Relaxed surfaces of TmNi4As2 (P42/mnm)

Miller indices refer to the conventional cell with roughly a = 7.2 Å, c = 3.7 Å. A slab's termination, or an adsorbate's site, needn't be the most stable one. Unless it was free, the lattice is the bulk crystal's, which may come from another functional.

A (211) slab (12 As, 24 Ni and 6 Tm atoms), relaxed in RPBE:
42
Lattice="8.2122 0 0 -3.5176 9.9196 0 0 0 21.887" pbc="T T F"
As 4.147 1.893 7.681
As -0.022 1.548 7.878
Ni 1.745 9.739 7.855
Ni 3.125 7.315 8.262
Ni 1.987 2.738 8.386
Tm 4.545 4.623 8.548
As 0.899 7.658 8.564
Tm -1.168 9.704 8.557
Ni -0.328 3.745 8.717
Ni 1.542 5.364 8.651
Ni -0.91 6.211 8.895
As 5.303 7.43 8.935
Ni 6.125 1.814 9.134
Ni 4.02 9.551 9.159
Ni 3.74 2.013 10.132
Ni 1.517 9.568 10.276
As 2.372 4.012 10.375
As 6.44 3.751 10.534
Tm 0.589 1.906 10.943
Ni 0.237 5.099 10.872
Tm 2.936 6.865 10.943
Ni -0.071 7.641 10.88
Ni 5.943 6.089 11.007
Ni -2.577 8.631 11.015
As 2.949 0.061 11.353
As 3.499 9.719 11.512
Ni 4.355 4.162 11.611
Ni 5.65 1.799 11.755
Ni 1.852 4.18 12.728
Ni 3.264 1.997 12.753
As 0.569 6.301 12.952
Ni -1.431 7.519 12.992
Ni 1.505 0.066 13.17
Ni 4.33 8.366 13.236
Tm -1.173 4.027 13.33
As 4.972 6.073 13.323
Tm 1.327 9.107 13.339
Ni 7.402 1.074 13.501
Ni 2.747 6.416 13.625
As 1.199 2.263 14.009
Ni 4.127 3.991 14.032
As 5.243 1.918 14.206

A (211) slab with N added as an adsorbate (12 As, 1 N, 24 Ni and 6 Tm atoms), relaxed in RPBE with the first 23 atoms held:
43
Lattice="8.2122 0 0 -3.5176 9.9196 0 0 0 21.887" pbc="T T F"
As 4.147 1.893 6.431
As -0.022 1.548 6.628
Ni 1.745 9.739 6.605
Ni 3.125 7.315 7.012
Ni 1.987 2.738 7.136
Tm 4.545 4.623 7.298
As 0.899 7.658 7.314
Tm -1.168 9.704 7.307
Ni 1.542 5.364 7.401
Ni -0.328 3.745 7.467
Ni -0.91 6.211 7.645
As 5.303 7.43 7.685
Ni 6.125 1.814 7.884
Ni 4.02 9.551 7.909
Ni 3.74 2.013 8.882
Ni 1.517 9.568 9.026
As 2.372 4.012 9.125
As 6.44 3.751 9.284
Ni 0.237 5.099 9.622
Ni -0.071 7.641 9.63
Tm 0.589 1.906 9.693
Tm 2.936 6.865 9.693
Ni 5.943 6.089 9.757
Ni -2.618 8.62 9.809
As 2.933 0.056 10.093
Ni 4.363 4.148 10.347
As 3.499 9.718 10.275
Ni 5.649 1.797 10.502
Ni 3.247 2.015 11.471
Ni 1.879 4.253 11.487
As 0.58 6.307 11.675
Ni -1.443 7.504 11.744
Ni 1.504 0.076 11.916
As 4.968 6.022 11.973
Tm -1.13 4.034 12.086
Ni 4.318 8.406 12.154
Tm 1.248 9.16 12.206
Ni 7.399 1.132 12.26
Ni 2.752 6.497 12.57
As 1.218 2.296 12.745
Ni 4.051 4.044 12.784
As 5.223 2.013 12.926
N 2.877 8.182 13.197

A (211) slab with N added as an adsorbate (12 As, 1 N, 24 Ni and 6 Tm atoms), relaxed in RPBE with the first 23 atoms held:
43
Lattice="8.2122 0 0 -3.5176 9.9196 0 0 0 21.887" pbc="T T F"
As 4.147 1.893 6.431
As -0.022 1.548 6.628
Ni 1.745 9.739 6.605
Ni 3.125 7.315 7.012
Ni 1.987 2.738 7.136
Tm 4.545 4.623 7.298
As 0.899 7.658 7.314
Tm -1.168 9.704 7.307
Ni 1.542 5.364 7.401
Ni -0.328 3.745 7.467
Ni -0.91 6.211 7.645
As 5.303 7.43 7.685
Ni 6.125 1.814 7.884
Ni 4.02 9.551 7.909
Ni 3.74 2.013 8.882
Ni 1.517 9.568 9.026
As 2.372 4.012 9.125
As 6.44 3.751 9.284
Ni 0.237 5.099 9.622
Ni -0.071 7.641 9.63
Tm 0.589 1.906 9.693
Tm 2.936 6.865 9.693
Ni 5.943 6.089 9.757
Ni -2.574 8.63 9.767
As 2.919 0.063 10.094
Ni 4.361 4.109 10.348
As 3.512 9.702 10.281
Ni 5.667 1.785 10.503
Ni 3.269 1.965 11.485
Ni 1.885 4.253 11.458
As 0.564 6.324 11.68
Ni -1.472 7.528 11.935
As 4.89 5.938 11.968
Tm -1.169 4.048 12.086
Ni 4.338 8.432 12.141
Tm 1.322 9.129 12.075
Ni 1.632 0.091 12.156
Ni 7.435 1.159 12.249
Ni 2.74 6.52 12.375
As 1.235 2.375 12.739
Ni 4.066 3.907 12.8
As 5.275 1.913 12.965
N -2.367 8.586 13.085
